Relaxed point defects in ZnAlPSe (R3m)

Each is one defect in a periodic cell, named by the atoms that it adds and removes. Nearby atoms may have rearranged, and its site needn't be the most stable one. Unless it was free, the lattice is the bulk crystal's, which may come from another functional.

Zn in place of one Se atom (Al12P12Se11Zn13, charge +1, atomic moments summing to 0.4 μB), relaxed in r2SCAN:
48
Lattice="-7.848 2.2655 -6.446 -1.962 -7.9294 -6.446 -9.8101 1.1328 6.446" pbc="T T T"
P -9.794 -5.702 -10.474
Al -9.833 -3.414 -9.854
Se -3.791 -6.86 -7.396
Se -13.871 -3.425 -7.429
Se -9.842 -3.421 -7.427
Se -5.873 -3.447 -7.42
Se -7.8 -0.056 -7.414
Zn -7.865 -4.559 -6.517
Zn -11.863 -4.542 -6.535
Zn -13.727 -1.176 -6.455
Zn -9.808 -1.173 -6.455
Zn -3.929 -4.591 -6.449
Zn -5.847 -1.207 -6.443
Zn -15.715 -4.67 -6.298
Zn -7.874 2.088 -6.311
P -11.837 -4.512 -4.208
P -7.845 -4.532 -4.189
P -3.944 -4.567 -4.122
P -17.653 -1.18 -4.102
P -9.808 -1.153 -4.129
P -5.875 -1.165 -4.117
P -13.746 -1.134 -4.13
P -11.753 2.244 -4.125
P -15.681 -4.585 -4.008
Al -9.854 -5.602 -3.607
Al -11.779 -2.271 -3.454
Al -7.846 -2.286 -3.451
Al -13.696 -5.72 -3.4
Al -5.918 -5.688 -3.432
Al -15.668 -2.295 -3.403
Al -3.921 -2.306 -3.409
Al -13.721 1.132 -3.421
Al -9.818 1.095 -3.385
Al -5.871 1.075 -3.358
Zn -9.758 -5.814 -1.092
Se -11.789 -2.317 -1.007
Se -7.842 -2.314 -0.992
Se -3.913 -2.31 -0.972
Se -13.73 1.09 -0.976
Se -9.805 1.095 -0.952
Se -5.845 1.076 -0.935
Zn -3.864 -0.05 -0.008
Zn -11.769 -0.037 -0.01
Zn -7.833 -0.024 -0.008
Zn -9.819 -3.148 0.072
P -11.771 -0.046 2.319
P -7.849 -0.009 2.334
Al -9.802 -1.145 3.032

Zn in place of one Se atom (Al12P12Se11Zn13, charge +3, atomic moments summing to 0.5 μB), relaxed in r2SCAN:
48
Lattice="-7.848 2.2655 -6.446 -1.962 -7.9294 -6.446 -9.8101 1.1328 6.446" pbc="T T T"
P -9.799 -5.654 -10.495
Al -9.843 -3.379 -9.836
Se -3.899 -6.754 -7.414
Se -13.739 -3.37 -7.419
Se -9.789 -3.368 -7.4
Se -5.88 -3.429 -7.408
Se -7.798 0.011 -7.419
Zn -11.756 -4.482 -6.455
Zn -7.853 -4.522 -6.452
Zn -3.939 -4.522 -6.403
Zn -5.883 -1.25 -6.383
Zn -9.923 -1.171 -6.391
Zn -13.69 -1.124 -6.438
Zn -15.414 -4.646 -6.318
Zn -8.133 2.16 -6.295
P -15.714 -4.532 -4.069
P -11.799 -4.504 -4.105
P -7.831 -4.521 -4.104
P -3.94 -4.529 -4.095
P -17.661 -1.168 -4.086
P -13.724 -1.156 -4.123
P -9.797 -1.112 -4.091
P -5.892 -1.141 -4.083
P -11.744 2.273 -4.131
Al -9.814 -5.629 -3.717
Al -13.655 1.095 -3.484
Al -13.731 -5.669 -3.396
Al -5.881 -5.678 -3.415
Al -15.671 -2.26 -3.394
Al -7.857 -2.254 -3.404
Al -3.938 -2.277 -3.392
Al -11.745 -2.237 -3.409
Al -9.811 1.141 -3.377
Al -5.889 1.11 -3.384
Zn -15.702 2.745 -1.659
Se -11.811 -2.252 -0.975
Se -3.909 -2.24 -0.963
Se -13.778 1.129 -1.004
Se -7.83 -2.303 -0.949
Se -5.864 1.146 -0.944
Se -9.809 1.174 -0.932
Zn -7.833 0.007 -0.129
Zn -11.693 -0.019 0.03
Zn -3.908 0.01 -0.009
Zn -9.837 -3 0.132
P -11.802 0.01 2.335
P -7.855 -0.049 2.325
Al -9.882 -1.166 3.005

Zn in place of one Se atom (Al12P12Se11Zn13, charge -1, atomic moments summing to 0.5 μB), relaxed in r2SCAN:
48
Lattice="-7.848 2.2655 -6.446 -1.962 -7.9294 -6.446 -9.8101 1.1328 6.446" pbc="T T T"
P -9.811 -5.663 -10.431
Al -9.799 -3.395 -9.741
Se -5.906 -3.379 -7.452
Se -3.952 -6.793 -7.393
Se -13.706 -3.473 -7.447
Se -7.768 0.304 -7.351
Se -9.79 -3.322 -7.333
Zn -7.838 -4.597 -6.562
Zn -15.681 -4.647 -6.476
Zn -11.752 -4.549 -6.461
Zn -3.976 -4.513 -6.471
Zn -5.95 -1.101 -6.474
Zn -9.699 -0.994 -6.452
P -7.789 -4.576 -4.25
P -13.719 -1.189 -4.17
P -15.677 -4.578 -4.119
P -11.739 -4.585 -4.14
P -3.906 -4.561 -4.123
P -9.787 -1.152 -4.117
P -5.902 -1.178 -4.123
P -11.758 2.214 -4.123
P -17.673 -1.12 -4.008
Al -9.716 -5.759 -3.548
Al -13.704 -5.679 -3.394
Al -5.872 -5.704 -3.441
Al -7.852 -2.356 -3.412
Al -15.689 -2.297 -3.443
Al -11.753 -2.318 -3.438
Al -3.919 -2.288 -3.42
Al -13.728 1.074 -3.435
Al -9.805 1.098 -3.37
Al -5.867 1.09 -3.407
Zn -9.63 -5.795 -1.156
Se -8.031 -2.57 -0.987
Se -11.806 -2.28 -0.99
Se -3.93 -2.307 -0.98
Se -13.708 1.032 -0.992
Se -5.915 1.017 -0.976
Se -9.797 1.087 -0.938
Zn -5.939 -3.464 -0.064
Zn -7.901 -0.274 -0.106
Zn -11.761 -0.052 0.009
Zn -3.925 -0.047 -0.01
Zn -11.616 -6.146 0.232
Zn -10.33 -3.859 0.196
P -7.827 -0.106 2.211
P -11.76 -0.02 2.342
Al -9.778 -1.11 3.105

Zn in place of one Se atom (Al12P12Se11Zn13, charge -3, atomic moments summing to 0.4 μB), loosely relaxed in r2SCAN:
48
Lattice="-7.848 2.2655 -6.446 -1.962 -7.9294 -6.446 -9.8101 1.1328 6.446" pbc="T T T"
P -9.835 -5.672 -10.364
Al -9.811 -3.392 -9.759
Se -13.837 -3.48 -7.477
Se -5.837 -3.398 -7.467
Se -7.85 0.146 -7.361
Se -3.757 -6.896 -7.342
Se -9.827 -3.385 -7.346
Zn -7.801 -4.563 -6.589
Zn -11.884 -4.511 -6.523
Zn -9.759 -1.074 -6.486
Zn -16.288 -4.769 -6.225
Zn -18.819 -4.149 -6.063
P -7.79 -4.536 -4.297
P -11.792 -4.557 -4.208
P -3.908 -4.553 -4.151
P -13.737 -1.162 -4.195
P -5.892 -1.148 -4.155
P -9.812 -1.151 -4.139
P -11.778 2.241 -4.14
P -15.649 -4.603 -3.984
P -17.678 -1.118 -4.026
Al -9.759 -5.673 -3.551
Al -15.695 -2.296 -3.459
Al -5.886 -5.665 -3.428
Al -11.781 -2.31 -3.436
Al -7.84 -2.321 -3.44
Al -3.927 -2.283 -3.428
Al -13.757 1.109 -3.436
Al -9.839 1.104 -3.376
Al -5.87 1.108 -3.372
Al -13.682 -5.69 -3.311
Zn -9.51 -5.617 -1.262
Se -7.991 -2.432 -1.027
Se -11.784 -2.258 -0.993
Se -3.958 -2.298 -0.984
Se -13.706 1.059 -0.986
Se -5.876 1.036 -0.927
Se -9.814 1.094 -0.945
Zn -13.719 -3.475 -0.067
Zn -5.979 -3.491 -0.102
Zn -7.876 -0.201 -0.084
Zn -15.751 0.02 -0.065
Zn -11.781 -0.04 0.003
Zn -3.827 -0.003 -0.041
Zn -10.232 -3.863 0.138
P -7.863 -0.065 2.227
P -11.764 -0.022 2.345
Al -9.795 -1.138 3.117

Zn in place of one P atom (Al12P11Se12Zn13, charge +3), relaxed in r2SCAN:
48
Lattice="-7.848 2.2655 -6.446 -1.962 -7.9294 -6.446 -9.8101 1.1328 6.446" pbc="T T T"
Al -9.806 -3.082 -9.764
Zn -9.821 -5.664 -8.91
Se -3.986 -6.753 -7.398
Se -13.749 -3.386 -7.397
Se -9.813 -3.425 -7.377
Se -5.856 -3.382 -7.399
Se -7.842 -0.08 -7.398
Zn -15.683 -4.563 -6.468
Zn -11.864 -4.505 -6.394
Zn -7.761 -4.476 -6.401
Zn -13.757 -1.146 -6.424
Zn -9.867 -1.044 -6.431
P -15.683 -4.489 -4.143
P -11.772 -4.527 -4.088
P -7.843 -4.526 -4.102
P -3.951 -4.521 -4.129
P -9.794 -1.169 -4.125
P -5.893 -1.16 -4.128
P -17.619 -1.142 -4.144
P -13.73 -1.129 -4.109
P -11.799 2.301 -4.125
Al -13.736 -5.653 -3.417
Al -9.798 -5.655 -3.422
Al -5.893 -5.642 -3.371
Al -11.791 -2.269 -3.398
Al -7.836 -2.28 -3.371
Al -3.921 -2.263 -3.416
Al -15.668 -2.246 -3.374
Al -13.751 1.121 -3.402
Al -10.053 0.996 -3.319
Al -5.6 0.976 -3.316
Se -9.771 -5.645 -0.961
Se -7.847 -2.288 -0.953
Se -3.959 -2.284 -0.984
Se -11.757 -2.245 -0.967
Se -13.715 1.137 -0.972
Se -9.806 1.133 -0.917
Se -5.912 1.149 -0.933
Zn -9.831 -3.376 -0.023
Zn -13.697 -3.349 -0.005
Zn -3.875 -0.09 0.016
Zn -15.632 0.002 -0.003
Zn -7.867 -0.098 0.05
Zn -11.863 -0.045 0.055
P -11.771 0.003 2.362
P -7.849 0.002 2.356
Al -9.805 -1.139 3.029
Zn -9.823 1.12 5.797

Zn in place of one P atom (Al12P11Se12Zn13, charge +5), relaxed in r2SCAN:
48
Lattice="-7.848 2.2655 -6.446 -1.962 -7.9294 -6.446 -9.8101 1.1328 6.446" pbc="T T T"
Al -9.794 -2.741 -9.733
Zn -9.811 -5.665 -7.843
Se -3.978 -6.752 -7.438
Se -13.791 -3.367 -7.433
Se -5.804 -3.353 -7.439
Se -9.809 -3.344 -7.412
Se -7.837 -0.072 -7.438
Zn -15.709 -4.564 -6.505
Zn -11.978 -4.425 -6.37
Zn -7.637 -4.412 -6.4
Zn -13.766 -1.151 -6.435
Zn -9.863 -0.866 -6.396
P -15.647 -4.473 -4.192
P -3.972 -4.526 -4.188
P -5.909 -1.173 -4.19
P -17.585 -1.116 -4.189
P -11.753 -4.555 -4.105
P -7.825 -4.516 -4.132
P -9.816 -1.213 -4.139
P -13.732 -1.127 -4.139
P -11.846 2.305 -4.142
Al -13.72 -5.652 -3.456
Al -3.94 -2.271 -3.464
Al -9.766 -5.636 -3.439
Al -5.893 -5.639 -3.382
Al -11.824 -2.306 -3.44
Al -7.833 -2.281 -3.384
Al -15.656 -2.241 -3.393
Al -13.797 1.114 -3.439
Al -5.311 0.822 -3.291
Al -10.397 0.797 -3.237
Se -9.763 -5.633 -0.997
Se -11.741 -2.257 -1.013
Se -7.85 -2.333 -0.99
Se -3.984 -2.302 -1.024
Se -5.838 1.104 -0.969
Se -13.71 1.156 -1.012
Se -9.844 1.112 -0.935
Zn -13.667 -3.36 -0.06
Zn -9.848 -3.388 -0.055
Zn -15.626 0.033 -0.061
Zn -3.722 -0.177 0.045
Zn -7.858 -0.239 0.077
Zn -12.02 -0.144 0.086
P -7.862 0.031 2.34
P -11.785 -0.005 2.352
Al -9.795 -1.124 2.991
Zn -9.807 1.132 5.698

Zn in place of one P atom (Al12P11Se12Zn13, charge -1), loosely relaxed in r2SCAN:
48
Lattice="-7.848 2.2655 -6.446 -1.962 -7.9294 -6.446 -9.8101 1.1328 6.446" pbc="T T T"
Zn -10.001 -5.662 -10.278
Al -9.895 -3.294 -10.006
Se -9.806 -3.356 -7.452
Se -13.669 -3.388 -7.403
Se -5.894 -3.434 -7.432
Se -3.77 -6.867 -7.254
Se -7.829 0.103 -7.296
Zn -7.881 -4.552 -6.501
Zn -5.924 -1.188 -6.473
Zn -3.952 -4.574 -6.444
Zn -15.58 -4.545 -6.407
Zn -11.717 -4.519 -6.427
Zn -13.736 -1.134 -6.415
Zn -9.796 -1.113 -6.398
Zn -19.063 -4.435 -6.065
P -7.854 -4.542 -4.154
P -15.654 -4.57 -4.077
P -11.79 -4.562 -4.076
P -4.019 -4.456 -4.119
P -13.774 -1.153 -4.082
P -9.88 -1.192 -4.062
P -5.895 -1.239 -4.145
P -17.661 -1.051 -4.085
P -11.836 2.236 -4.089
Al -5.927 1.037 -3.686
Al -5.9 -5.686 -3.404
Al -9.793 -5.649 -3.411
Al -15.746 -2.288 -3.411
Al -11.815 -2.309 -3.371
Al -7.878 -2.281 -3.404
Al -13.778 1.126 -3.381
Al -13.717 -5.687 -3.267
Al -3.966 -2.268 -3.339
Al -9.928 1.037 -3.21
Se -5.905 1.145 -1.098
Se -9.615 -5.557 -0.979
Se -7.81 -2.216 -0.957
Se -11.793 -2.268 -0.925
Se -3.933 -2.253 -0.913
Se -13.753 1.122 -0.934
Se -9.909 1.086 -0.782
Zn -9.776 -3.3 0.031
Zn -3.919 0.046 0.004
Zn -7.819 0.052 0.004
Zn -11.858 -0.039 0.133
P -11.812 -0.014 2.45
P -7.868 0.016 2.358
Al -9.811 -1.089 3.139

Zn in place of one P atom (Al12P11Se12Zn13, charge -3), loosely relaxed in r2SCAN:
48
Lattice="-7.848 2.2655 -6.446 -1.962 -7.9294 -6.446 -9.8101 1.1328 6.446" pbc="T T T"
Zn -9.848 -5.682 -10.452
Al -9.753 -3.483 -9.882
Se -3.951 -6.803 -7.432
Se -13.715 -3.399 -7.378
Se -5.87 -3.393 -7.392
Se -7.863 -0.027 -7.433
Se -9.79 -3.334 -7.35
Zn -3.939 -4.593 -6.38
Zn -15.733 -4.51 -6.437
Zn -11.72 -4.539 -6.443
Zn -7.859 -4.534 -6.445
Zn -13.725 -1.132 -6.413
Zn -5.94 -1.124 -6.383
Zn -9.796 -1.129 -6.343
Zn -7.897 2.23 -6.268
P -11.756 -4.56 -4.098
P -15.641 -4.524 -4.117
P -7.785 -4.491 -4.106
P -3.89 -4.527 -4.055
P -17.628 -1.084 -4.119
P -13.739 -1.132 -4.074
P -5.871 -1.101 -4.058
P -9.859 -1.157 -4.02
P -11.822 2.24 -4.021
Al -13.734 -5.661 -3.394
Al -5.836 -5.672 -3.387
Al -9.742 -5.622 -3.407
Al -15.709 -2.269 -3.4
Al -11.781 -2.305 -3.378
Al -3.975 -2.29 -3.378
Al -7.833 -2.213 -3.384
Al -13.776 1.149 -3.376
Al -9.778 1.156 -3.367
Al -5.933 1.229 -3.437
Se -9.799 -5.658 -1.011
Se -11.797 -2.293 -0.931
Se -3.917 -2.268 -0.914
Se -7.835 -2.243 -0.928
Se -13.763 1.123 -0.928
Se -9.877 1.1 -0.851
Se -5.816 1.12 -0.903
Zn -9.807 -3.438 0.007
Zn -7.83 0.058 0.002
Zn -11.808 -0.027 0.075
Zn -3.911 0.002 0.101
P -7.868 0.033 2.347
P -11.808 -0.019 2.393
Al -9.809 -1.13 3.052

Zn in place of one P atom (Al12P11Se12Zn13, charge -2, atomic moments summing to 0.5 μB), relaxed in r2SCAN:
48
Lattice="-7.848 2.2655 -6.446 -1.962 -7.9294 -6.446 -9.8101 1.1328 6.446" pbc="T T T"
Zn -9.942 -5.635 -10.397
Al -9.832 -3.367 -9.923
Se -13.687 -3.388 -7.389
Se -5.881 -3.431 -7.407
Se -9.804 -3.338 -7.386
Se -7.842 0.02 -7.372
Se -3.835 -6.857 -7.326
Zn -7.882 -4.557 -6.478
Zn -3.94 -4.595 -6.41
Zn -15.638 -4.529 -6.422
Zn -11.723 -4.535 -6.434
Zn -5.924 -1.179 -6.428
Zn -13.729 -1.129 -6.41
Zn -9.806 -1.12 -6.37
Zn -19.297 -4.528 -6.229
P -11.783 -4.561 -4.086
P -15.659 -4.547 -4.096
P -7.821 -4.517 -4.135
P -3.961 -4.479 -4.083
P -5.893 -1.163 -4.103
P -17.646 -1.065 -4.094
P -13.76 -1.141 -4.073
P -9.876 -1.172 -4.04
P -11.831 2.236 -4.05
Al -5.964 1.147 -3.589
Al -5.87 -5.68 -3.394
Al -9.771 -5.632 -3.416
Al -15.73 -2.28 -3.4
Al -11.801 -2.307 -3.369
Al -3.977 -2.268 -3.356
Al -7.863 -2.249 -3.397
Al -13.782 1.142 -3.376
Al -13.736 -5.671 -3.314
Al -9.843 1.099 -3.286
Se -9.685 -5.6 -1.001
Se -5.852 1.124 -0.999
Se -11.79 -2.281 -0.922
Se -3.928 -2.257 -0.912
Se -7.824 -2.233 -0.943
Se -13.756 1.12 -0.928
Se -9.889 1.087 -0.82
Zn -9.789 -3.368 0.028
Zn -7.815 0.052 0.003
Zn -11.832 -0.033 0.109
Zn -3.919 0.03 0.059
P -11.813 -0.011 2.426
P -7.873 0.029 2.351
Al -9.813 -1.107 3.092

Zn in place of one Al atom (Al11P12Se12Zn13, charge -1), relaxed in r2SCAN:
48
Lattice="-7.848 2.2655 -6.446 -1.962 -7.9294 -6.446 -9.8101 1.1328 6.446" pbc="T T T"
P -9.822 -5.671 -10.543
Al -9.803 -3.402 -9.839
Se -3.914 -6.807 -7.397
Se -13.742 -3.401 -7.413
Se -9.81 -3.408 -7.403
Se -5.865 -3.397 -7.408
Se -7.846 0.002 -7.398
Zn -19.579 -4.517 -6.435
Zn -15.737 -4.509 -6.439
Zn -11.796 -4.527 -6.421
Zn -7.833 -4.528 -6.431
Zn -13.744 -1.144 -6.449
Zn -9.808 -1.141 -6.443
P -15.699 -4.535 -4.102
P -11.785 -4.531 -4.111
P -7.835 -4.527 -4.124
P -3.915 -4.534 -4.111
P -17.658 -1.139 -4.102
P -13.73 -1.133 -4.113
P -9.809 -1.141 -4.11
P -5.879 -1.129 -4.115
P -11.774 2.265 -4.11
Zn -9.809 -5.667 -3.475
Al -13.718 -5.648 -3.405
Al -5.899 -5.646 -3.416
Al -15.687 -2.265 -3.404
Al -11.776 -2.293 -3.418
Al -7.834 -2.29 -3.418
Al -3.913 -2.263 -3.408
Al -13.757 1.139 -3.418
Al -9.819 1.124 -3.39
Al -5.885 1.136 -3.396
Se -9.811 -5.667 -0.954
Se -11.757 -2.266 -0.964
Se -7.849 -2.278 -0.97
Se -3.922 -2.269 -0.964
Se -13.724 1.141 -0.964
Se -5.886 1.131 -0.961
Se -9.805 1.132 -0.95
Zn -13.715 -3.408 -0.003
Zn -9.809 -3.445 0.005
Zn -15.687 0.004 -0.008
Zn -11.775 -0.004 0.004
Zn -7.848 -0.031 0.017
Zn -3.925 0 0.002
P -11.764 0.001 2.34
P -7.851 -0.017 2.329
Al -9.785 -1.132 3.039

Al in place of one Se atom (Al13P12Se11Zn12, charge +3), loosely relaxed in r2SCAN:
48
Lattice="-7.848 2.2655 -6.446 -1.962 -7.9294 -6.446 -9.8101 1.1328 6.446" pbc="T T T"
P -9.787 -5.655 -10.506
Al -9.843 -3.384 -9.838
Se -3.88 -6.77 -7.417
Se -13.757 -3.381 -7.419
Se -9.805 -3.372 -7.402
Se -5.889 -3.443 -7.412
Se -7.789 0.006 -7.43
Zn -11.782 -4.495 -6.456
Zn -7.867 -4.528 -6.454
Zn -15.568 -4.529 -6.365
Zn -3.941 -4.534 -6.413
Zn -5.882 -1.276 -6.376
Zn -9.933 -1.18 -6.389
Zn -13.689 -1.135 -6.445
Zn -7.999 2.248 -6.333
P -15.72 -4.535 -4.086
P -11.804 -4.503 -4.105
P -7.824 -4.518 -4.108
P -3.939 -4.532 -4.102
P -17.662 -1.173 -4.091
P -13.729 -1.16 -4.129
P -9.794 -1.112 -4.093
P -5.892 -1.141 -4.079
P -11.742 2.268 -4.127
Al -9.812 -5.598 -3.681
Al -13.651 1.083 -3.485
Al -13.738 -5.668 -3.404
Al -5.878 -5.681 -3.415
Al -15.675 -2.269 -3.397
Al -7.855 -2.255 -3.401
Al -3.936 -2.282 -3.399
Al -11.747 -2.235 -3.413
Al -9.8 1.143 -3.389
Al -5.885 1.112 -3.373
Al -15.687 2.781 -1.552
Se -11.812 -2.258 -0.981
Se -3.909 -2.245 -0.968
Se -13.782 1.121 -1.009
Se -7.834 -2.314 -0.948
Se -5.861 1.133 -0.931
Se -9.795 1.164 -0.934
Zn -7.828 -0.01 -0.105
Zn -11.673 -0.032 0.028
Zn -3.891 0.003 -0.004
Zn -9.842 -3.036 0.119
P -11.802 0.009 2.329
P -7.851 -0.022 2.37
Al -9.883 -1.171 2.995

Al in place of one Se atom (Al13P12Se11Zn12, charge +5), loosely relaxed in r2SCAN:
48
Lattice="-7.848 2.2655 -6.446 -1.962 -7.9294 -6.446 -9.8101 1.1328 6.446" pbc="T T T"
P -9.8 -5.642 -10.437
Al -9.859 -3.362 -9.824
Se -3.93 -6.7 -7.416
Se -9.768 -3.366 -7.394
Se -5.87 -3.395 -7.409
Se -13.686 -3.318 -7.435
Se -7.831 0.088 -7.392
Zn -7.826 -4.494 -6.46
Zn -11.74 -4.448 -6.459
Zn -3.949 -4.485 -6.383
Zn -13.653 -1.092 -6.425
Zn -10.094 -1.267 -6.31
Zn -5.905 -1.315 -6.28
Zn -15.22 -4.581 -6.215
Zn -8.322 2.217 -6.173
P -11.703 2.306 -4.155
P -11.823 -4.475 -4.112
P -7.805 -4.509 -4.115
P -3.938 -4.509 -4.09
P -17.67 -1.167 -4.077
P -13.711 -1.153 -4.118
P -9.796 -1.094 -4.058
P -15.712 -4.499 -4.034
P -5.907 -1.125 -4.023
Al -9.818 -5.546 -3.934
Al -13.558 1.088 -3.574
Al -5.863 -5.665 -3.423
Al -13.738 -5.64 -3.38
Al -7.872 -2.256 -3.397
Al -3.961 -2.281 -3.376
Al -15.668 -2.224 -3.388
Al -11.732 -2.219 -3.39
Al -5.879 1.13 -3.377
Al -9.81 1.154 -3.354
Al -15.694 2.051 -1.851
Se -11.803 -2.289 -0.969
Se -3.899 -2.206 -0.959
Se -13.742 1.21 -0.989
Se -7.824 -2.349 -0.944
Se -9.845 1.194 -0.911
Se -5.852 1.171 -0.939
Zn -7.838 -0.019 -0.401
Zn -3.906 0.032 -0.024
Zn -9.832 -3.017 0.142
Zn -11.562 -0.151 0.088
P -11.86 0.05 2.34
P -7.866 -0.011 2.336
Al -9.999 -1.18 2.947

Al in place of one Se atom (Al13P12Se11Zn12, charge -1), loosely relaxed in r2SCAN:
48
Lattice="-7.848 2.2655 -6.446 -1.962 -7.9294 -6.446 -9.8101 1.1328 6.446" pbc="T T T"
P -9.807 -5.645 -10.376
Al -9.8 -3.366 -9.732
Se -13.767 -3.488 -7.453
Se -3.955 -6.783 -7.364
Se -5.91 -3.357 -7.438
Se -9.789 -3.273 -7.332
Zn -7.849 -4.579 -6.551
Zn -11.79 -4.512 -6.516
Zn -3.972 -4.483 -6.467
Zn -13.781 -1.229 -6.505
Zn -9.689 -0.938 -6.456
Zn -15.753 -4.695 -6.365
P -7.82 -4.573 -4.243
P -11.781 -4.547 -4.206
P -13.726 -1.177 -4.168
P -3.919 -4.548 -4.115
P -17.661 -1.156 -4.067
P -5.898 -1.164 -4.12
P -9.779 -1.129 -4.125
P -11.757 2.227 -4.122
P -15.636 -4.6 -4.045
Al -9.806 -5.717 -3.587
Al -11.757 -2.299 -3.458
Al -13.674 -5.692 -3.372
Al -5.898 -5.692 -3.436
Al -15.679 -2.308 -3.428
Al -7.851 -2.35 -3.425
Al -3.913 -2.275 -3.419
Al -13.723 1.085 -3.431
Al -9.811 1.112 -3.356
Al -5.848 1.099 -3.387
Al -9.717 -6.12 -1.159
Se -8.026 -2.582 -0.997
Se -11.784 -2.307 -1.009
Se -3.933 -2.297 -0.978
Se -13.636 0.982 -0.988
Se -5.924 1.03 -0.962
Se -9.783 1.095 -0.936
Se -17.503 1.485 -0.946
Zn -7.896 -0.285 -0.123
Zn -11.713 -0.09 0.011
Zn -3.942 -0.038 -0.004
Zn -15.704 0.056 -0.027
Zn -10.237 -3.893 0.087
Zn -11.695 -6.07 0.332
P -7.818 -0.099 2.181
P -11.741 -0.031 2.347
Al -9.75 -1.134 3.052

Al in place of one Se atom (Al13P12Se11Zn12, charge -3), relaxed in r2SCAN:
48
Lattice="-7.848 2.2655 -6.446 -1.962 -7.9294 -6.446 -9.8101 1.1328 6.446" pbc="T T T"
P -9.859 -5.728 -10.491
Al -9.782 -3.444 -9.866
Se -13.685 -3.398 -7.457
Se -3.967 -6.881 -7.363
Se -9.8 -3.481 -7.424
Se -5.773 -3.376 -7.403
Se -7.917 -0.072 -7.366
Zn -11.82 -4.582 -6.503
Zn -7.749 -4.515 -6.534
Zn -13.741 -1.163 -6.462
Zn -9.835 -1.229 -6.457
Zn -19.499 -4.534 -6.392
Zn -15.85 -4.276 -6.386
P -11.802 -4.57 -4.198
P -7.813 -4.544 -4.231
P -3.902 -4.563 -4.135
P -13.718 -1.15 -4.115
P -9.822 -1.181 -4.119
P -5.879 -1.143 -4.135
P -11.792 2.237 -4.118
P -15.656 -4.559 -4.046
P -17.64 -1.137 -4.046
Al -13.719 -5.694 -3.361
Al -9.79 -5.684 -3.446
Al -5.89 -5.669 -3.429
Al -15.678 -2.285 -3.391
Al -11.773 -2.342 -3.377
Al -7.831 -2.314 -3.433
Al -3.914 -2.288 -3.42
Al -13.777 1.132 -3.382
Al -9.837 1.087 -3.368
Al -5.878 1.134 -3.417
Al -9.892 -5.757 -1.045
Se -7.812 -2.286 -1.015
Se -3.919 -2.294 -0.974
Se -5.92 1.121 -0.977
Se -13.736 1.219 -0.954
Se -11.675 -2.35 -0.95
Se -9.887 1.059 -0.94
Zn -11.92 -0.111 -0.052
Zn -7.892 -0.08 -0.063
Zn -13.635 -3.473 -0.037
Zn -3.974 -0.015 -0.014
Zn -15.672 0.056 -0.039
Zn -9.67 -3.721 0.057
P -7.876 -0.054 2.24
P -11.773 -0.028 2.323
Al -9.806 -1.155 3.079

Al in place of one Se atom (Al13P12Se11Zn12, charge +4, atomic moments summing to 0.4 μB), relaxed in r2SCAN:
48
Lattice="-7.848 2.2655 -6.446 -1.962 -7.9294 -6.446 -9.8101 1.1328 6.446" pbc="T T T"
P -9.794 -5.65 -10.471
Al -9.852 -3.373 -9.831
Se -3.914 -6.728 -7.416
Se -9.778 -3.369 -7.398
Se -5.882 -3.419 -7.407
Se -13.71 -3.349 -7.423
Se -7.78 0.058 -7.43
Zn -11.747 -4.474 -6.451
Zn -7.846 -4.52 -6.452
Zn -3.947 -4.505 -6.39
Zn -13.675 -1.109 -6.433
Zn -15.338 -4.61 -6.28
Zn -5.891 -1.28 -6.344
Zn -10.021 -1.227 -6.347
Zn -8.212 2.189 -6.245
P -15.717 -4.517 -4.057
P -11.812 -4.494 -4.101
P -7.815 -4.52 -4.107
P -3.939 -4.519 -4.09
P -17.667 -1.173 -4.087
P -13.717 -1.163 -4.122
P -9.793 -1.101 -4.074
P -5.901 -1.138 -4.062
P -11.733 2.283 -4.142
Al -9.815 -5.59 -3.783
Al -13.619 1.082 -3.531
Al -13.739 -5.657 -3.391
Al -5.869 -5.677 -3.416
Al -7.862 -2.259 -3.401
Al -3.948 -2.279 -3.388
Al -15.672 -2.246 -3.39
Al -11.735 -2.23 -3.397
Al -5.884 1.113 -3.378
Al -9.81 1.151 -3.372
Al -15.69 2.52 -1.733
Se -11.813 -2.261 -0.969
Se -3.904 -2.225 -0.963
Se -13.794 1.169 -1.018
Se -7.828 -2.324 -0.948
Se -9.815 1.183 -0.926
Se -5.863 1.15 -0.941
Zn -7.834 -0.012 -0.22
Zn -3.905 0.02 -0.017
Zn -9.836 -3.013 0.13
Zn -11.614 -0.078 0.058
P -11.825 0.025 2.338
P -7.859 -0.036 2.324
Al -9.925 -1.177 2.969

Al in place of one Se atom (Al13P12Se11Zn12, charge -2, atomic moments summing to 0.5 μB), relaxed in r2SCAN:
48
Lattice="-7.848 2.2655 -6.446 -1.962 -7.9294 -6.446 -9.8101 1.1328 6.446" pbc="T T T"
P -9.823 -5.685 -10.431
Al -9.801 -3.408 -9.784
Se -13.726 -3.462 -7.452
Se -3.921 -6.828 -7.355
Se -9.794 -3.382 -7.368
Se -5.853 -3.368 -7.444
Se -7.826 0.133 -7.362
Zn -7.788 -4.554 -6.556
Zn -11.795 -4.549 -6.509
Zn -9.751 -1.084 -6.468
Zn -15.799 -4.598 -6.375
P -7.81 -4.555 -4.256
P -11.799 -4.557 -4.199
P -13.736 -1.168 -4.166
P -3.916 -4.56 -4.122
P -9.807 -1.159 -4.128
P -5.893 -1.153 -4.127
P -11.774 2.227 -4.119
P -15.646 -4.595 -4.042
P -17.672 -1.135 -4.042
Al -9.795 -5.684 -3.53
Al -13.695 -5.696 -3.353
Al -5.899 -5.684 -3.429
Al -15.691 -2.301 -3.435
Al -11.776 -2.314 -3.434
Al -7.845 -2.332 -3.426
Al -3.923 -2.287 -3.419
Al -13.751 1.1 -3.417
Al -9.822 1.093 -3.374
Al -5.863 1.109 -3.385
Al -9.651 -5.779 -1.108
Se -7.949 -2.429 -1.007
Se -11.786 -2.279 -0.99
Se -3.937 -2.306 -0.98
Se -13.685 1.059 -0.978
Se -5.895 1.061 -0.956
Se -9.801 1.08 -0.946
Zn -5.942 -3.463 -0.065
Zn -7.863 -0.197 -0.079
Zn -13.737 -3.407 -0.024
Zn -11.775 -0.06 -0.005
Zn -15.71 0.044 -0.03
Zn -3.919 -0.043 -0.007
Zn -10.141 -3.783 0.108
Zn -11.574 -6.442 0.173
P -7.849 -0.068 2.233
P -11.763 -0.03 2.339
Al -9.786 -1.138 3.089
